Relaxed point defects in ZnMoO4 (C2/m)

Each is one defect in a periodic cell, named by the atoms that it adds and removes. Nearby atoms may have rearranged, and its site needn't be the most stable one. Unless it was free, the lattice is the bulk crystal's, which may come from another functional.

Mo in place of one Zn atom (Mo17O64Zn15, charge +3, atomic moments summing to 0.9 μB), loosely relaxed in r2SCAN:
96
Lattice="-8.2398 0 -6.7086 2.0605 -9.2965 -6.7164 -2.0605 -9.2965 6.7164" pbc="T T T"
Mo -4.243 -9.236 -10.776
Zn -7.211 -11.08 -10.057
O -5.908 -6.208 -9.96
O -5.91 -12.558 -9.867
O -5.855 -9.203 -9.812
O -7.414 -7.818 -8.253
O -7.403 -10.726 -8.043
O -4.918 -4.75 -7.707
O -4.755 -13.882 -7.648
Zn -5.785 -9.459 -7.605
O 0.436 -9.183 -7.578
O -4.332 -10.772 -7.444
O -4.327 -8.044 -7.448
Mo -8.184 -16.403 -6.73
Mo -3.099 -11.752 -6.706
Mo -3.096 -7.059 -6.699
Mo -8.236 -2.384 -6.685
O -7.01 -15.353 -6.039
O -6.996 -12.648 -5.986
O -1.896 -10.747 -5.957
O -7.066 -6.139 -5.985
O -7.021 -3.396 -5.966
O -6.732 -9.004 -5.882
O -1.864 -8.028 -5.936
Zn -0.41 -9.468 -5.795
Zn -5.447 -13.972 -5.747
Zn -5.457 -4.671 -5.731
O -3.962 -15.398 -5.371
O 1.25 -10.728 -5.361
O -3.933 -6.112 -5.405
O -3.89 -3.253 -5.394
O -3.9 -12.597 -5.319
O 1.226 -7.869 -5.196
Mo -6.361 -9.243 -4.127
Mo -1.178 -13.91 -3.99
Mo -1.128 -4.655 -3.993
O -5.456 -10.702 -3.875
O -5.519 -1.446 -3.748
O -5.542 -13.973 -3.585
O -0.424 -12.393 -3.605
O -0.345 -9.207 -3.601
O -5.464 -7.87 -3.601
O -5.465 -4.639 -3.627
O -5.376 -17.185 -3.52
O -0.287 -6.209 -3.529
Mo 1.02 -7.608 -3.355
Zn -4.171 -6.327 -3.353
Zn -4.134 -2.917 -3.363
Zn -4.059 -15.637 -3.337
Zn -4.129 -12.181 -3.345
Zn -9.262 -10.954 -3.334
Zn -9.277 -7.525 -3.316
O -2.699 -17.109 -3.101
O -2.77 -13.966 -3.057
O -7.942 -12.523 -3.134
O -7.872 -9.33 -3.105
O -2.8 -7.805 -3.093
O -7.851 -6.134 -3.079
O -2.697 -4.652 -3.112
O -2.863 -1.382 -3.011
O -2.829 -10.651 -2.906
Mo -7.118 -13.974 -2.718
Mo -7.051 -4.655 -2.677
Mo -1.935 -9.206 -2.599
O -4.384 -12.555 -1.352
O -9.424 -7.893 -1.387
O -4.313 -15.416 -1.272
O -9.437 -10.76 -1.262
O -4.294 -6.086 -1.322
O -4.291 -3.277 -1.344
Zn -2.786 -13.972 -0.973
Zn -7.865 -9.32 -0.975
O -1.577 -9.037 -0.868
Zn -2.772 -4.694 -0.933
O -6.388 -7.93 -0.757
O -1.207 -15.429 -0.652
O -1.225 -12.677 -0.734
O -6.364 -10.624 -0.701
O -1.202 -6.091 -0.665
O -1.239 -3.346 -0.72
Mo 0.003 -11.681 -0.011
Mo -5.133 -11.627 0.004
Mo -5.16 -6.976 0.008
Mo -0.058 -7.142 0.082
O -3.848 -10.7 0.722
O -3.965 -7.995 0.746
O -8.661 -9.029 0.924
O -3.357 -13.953 0.996
Zn -2.431 -9.32 1.018
O -3.436 -4.707 0.978
O -0.807 -10.756 1.304
O -0.964 -7.841 1.456
O -2.415 -9.371 3.139
O -2.333 -12.531 3.175
O -2.296 -5.965 3.254
Mo -3.976 -9.276 4.094
